Relaxed point defects in W3TeAl2Li2O16 (P2)

Each is one defect in a periodic cell, named by the atoms that it adds and removes. Nearby atoms may have rearranged, and its site needn't be the most stable one. Unless it was free, the lattice is the bulk crystal's, which may come from another functional.

One O vacancy (Al8Li8O63Te4W12), relaxed in r2SCAN:
95
Lattice="-9.0556 -5.5968 -0.0008 18.1112 0 0.0015 -0.1006 5.5968 9.6865" pbc="T T T"
W -4.548 -4.572 0.013
W 0.029 -4.627 0.041
Al -2.234 -2 0.035
Al 6.797 -1.961 0.031
O 1.204 -3.46 0.687
O 5.688 -3.459 0.687
O 10.225 -3.455 0.724
O -3.352 -3.445 0.721
O 10.144 -0.716 0.73
O 1.078 -0.725 0.844
O 14.639 -0.763 0.87
O 5.592 -0.705 0.866
O 7.748 -2.197 1.542
O 12.618 0.545 1.541
O 17.132 0.495 1.528
O 3.565 0.554 1.536
O -1.213 -2.191 1.598
O 3.323 -2.09 1.552
O 12.301 -2.099 1.601
O 8.167 0.417 1.583
Li -6.714 -3.894 2.377
Li -2.246 -3.835 2.426
Li 2.22 -3.759 2.426
Li 6.727 -3.743 2.399
Te 9.072 -1.195 2.427
W 4.499 -1.056 2.427
W 13.535 -1.055 2.411
Te -0.034 -1.016 2.413
O 1.153 -2.152 3.26
O -3.404 -2.074 3.304
O 5.667 -2.087 3.307
O 0.898 0.546 3.277
O 14.433 0.547 3.315
O 5.398 0.572 3.305
O 9.996 0.566 3.333
O -1.135 -0.695 3.992
O 3.379 -0.7 3.982
O 7.897 -0.686 4.037
O 12.395 -0.748 4.01
O 3.256 2.201 4.147
O 7.794 2.157 4.14
O 16.865 2.161 4.111
O 12.332 2.176 4.151
Al 2.177 -1.96 4.82
W -0.065 1.042 4.822
W 4.457 1.03 4.841
W 9.005 1.015 4.788
Al -2.29 -1.97 4.862
Al 6.766 -1.911 4.879
W 13.518 1.041 4.854
Al -6.682 -1.93 5.043
O 1.149 2.227 5.39
O 10.182 2.144 5.534
O 5.659 2.157 5.538
O 14.728 2.164 5.538
O 10.124 -0.757 5.682
O -3.49 -0.724 5.714
O 1.027 -0.696 5.676
O 5.553 -0.698 5.706
O -1.002 0.54 6.364
O 8.078 0.493 6.399
O 3.516 0.565 6.372
O 12.581 0.554 6.383
O 7.793 3.435 6.413
O 16.857 3.401 6.426
O 12.331 3.515 6.393
O 3.34 3.453 6.525
Li 6.74 1.798 7.248
Li 11.212 1.842 7.24
W 4.46 -1.051 7.264
W -4.537 -1.01 7.303
Te -0.078 -1.013 7.258
Te 8.976 -1.018 7.256
Li 2.183 1.802 7.297
Li -2.312 1.857 7.288
O 0.844 0.516 8.119
O 5.363 0.558 8.148
O 1.107 3.415 8.091
O 10.154 3.402 8.078
O 14.682 3.497 8.137
O 9.924 0.499 8.165
O -3.673 0.583 8.159
O 5.654 3.512 8.158
O 16.932 4.844 8.847
O 3.356 4.89 8.843
O 7.859 4.859 8.819
O 12.399 4.876 8.82
O 7.741 2.105 8.979
O 3.216 2.156 8.992
O 12.272 2.168 9.006
O -1.312 2.077 9.051
Al 11.184 3.653 9.63
W 4.397 1.006 9.679
W 8.947 1.019 9.682
Al 2.141 3.637 9.65
